Relaxed structures from a DFT study of the fcc Ir(111) / about 10 Å of melt-quenched W2N / fcc Ir(111) junction

They can include metastable forms and reference structures, such as a clean host or a free molecule. Learned potentials proposed many of the starting structures, and made any amorphous part.

One of the parted halves (Ir72N20W40), relaxed in r2SCAN with the first 24 atoms held:
132
Lattice="9.4182 0 0 -4.7091 8.1564 0 0 0 44" pbc="T T F"
Ir 3.117 0.778 34.392
Ir 7.826 0.778 34.392
Ir 0.762 2.138 34.392
Ir 5.471 2.138 34.392
Ir -1.593 3.497 34.392
Ir 3.117 3.497 34.392
Ir 0.762 4.857 34.392
Ir 5.471 4.857 34.392
Ir -1.593 6.216 34.392
Ir 3.117 6.216 34.392
Ir -3.947 7.575 34.392
Ir 0.762 7.575 34.392
Ir -0.023 0.778 36.612
Ir 4.686 0.778 36.612
Ir 2.332 2.138 36.612
Ir 7.041 2.138 36.612
Ir -0.023 3.497 36.612
Ir 4.686 3.497 36.612
Ir -2.377 4.857 36.612
Ir 2.332 4.857 36.612
Ir -0.023 6.216 36.612
Ir 4.686 6.216 36.612
Ir -2.377 7.575 36.612
Ir 2.332 7.575 36.612
Ir 3.902 4.062 15.319
Ir 3.928 6.912 15.299
Ir 3.876 1.418 15.45
Ir 6.294 2.821 15.403
Ir 1.576 8.134 15.43
Ir 1.556 0.03 15.494
Ir -0.766 1.421 15.468
Ir 1.565 5.417 15.509
Ir 1.587 2.765 15.582
Ir -0.801 4.156 15.65
Ir 6.197 5.479 15.596
Ir -0.817 6.845 15.57
W 3.427 5.399 17.345
W 5.499 1.478 17.364
N 5.439 5.445 17.494
W 3.255 8.127 17.526
W 3.106 0.133 17.646
W 0.766 1.378 17.605
W -1.536 2.776 17.613
W 0.845 6.771 17.592
W 0.876 4.058 17.808
W -1.734 5.542 17.79
N 6.089 2.954 18.569
N 4.104 1.475 18.777
N 2.737 4.05 18.789
W -3.989 6.982 18.838
N 6.39 0.093 18.861
N -0.73 6.932 18.894
W 4.833 4.378 19.304
N 1.774 0.453 19.409
N -2.69 5.341 19.601
W 2.6 2.315 19.739
W -1.139 4.081 20.107
W 5.637 1.765 20.211
W 0.071 1.366 20.347
W 0.596 7.255 20.407
N 7.654 2.117 20.47
W 1.397 4.61 20.513
W 3.257 6.95 20.521
N 3.704 5.098 21.042
W -2.395 7.89 21.24
W 5.787 5.52 21.406
W 4.077 3.384 21.955
N -0.697 7.175 22.011
N -1.954 4.456 22.081
W 7.333 0.938 22.219
N 5.78 2.291 22.227
N -0.137 1.773 22.516
N 3.141 7.084 22.561
W 1.917 2.022 22.719
W -0.138 3.996 22.81
W 4.63 0.764 22.924
W 1.214 6.631 22.993
W -4.332 7.772 22.984
W -1.918 6.169 23.382
W 6.442 3.566 23.744
N 3.018 3.518 23.758
W 3.834 5.532 24.018
N 3.216 1.048 24.263
N 0.767 4.96 24.263
W -0.516 1.983 24.524
N 5.091 4.301 25.068
W 1.617 0.702 25.426
W 4.125 2.498 25.448
W 1.685 3.528 25.363
W -0.681 7.619 25.438
W 6.418 1.087 25.495
N 7.397 2.928 25.523
W -0.9 4.681 25.476
W -3.354 6.036 25.522
W 1.649 6.263 25.577
W 3.891 7.648 25.616
Ir 0.762 2.136 27.512
Ir 3.134 0.803 27.617
Ir 0.778 4.832 27.641
Ir -1.585 6.215 27.583
Ir 0.767 7.616 27.64
Ir -1.616 3.465 27.739
Ir 3.106 3.505 27.708
Ir -3.937 7.577 27.683
Ir 7.811 0.777 27.817
Ir 5.458 2.133 27.768
Ir 5.45 4.849 27.821
Ir 3.117 6.222 27.775
Ir 2.321 2.146 29.935
Ir -0.034 3.496 29.946
Ir -0.007 0.788 29.987
Ir 4.688 0.791 29.981
Ir 7.043 2.14 30.025
Ir 4.681 3.493 30.023
Ir 2.33 4.849 29.996
Ir -2.372 4.856 29.955
Ir -0.021 6.222 29.957
Ir 4.706 6.206 30.001
Ir -2.359 7.587 29.969
Ir 2.343 7.57 29.989
Ir 1.556 0.783 32.191
Ir 6.26 0.767 32.201
Ir -0.8 2.136 32.203
Ir 3.887 2.133 32.195
Ir 1.534 3.498 32.188
Ir 6.259 3.498 32.212
Ir -0.81 4.862 32.181
Ir 3.898 4.855 32.212
Ir -3.146 6.216 32.193
Ir 1.543 6.219 32.192
Ir -0.803 7.58 32.185
Ir 3.914 7.569 32.195
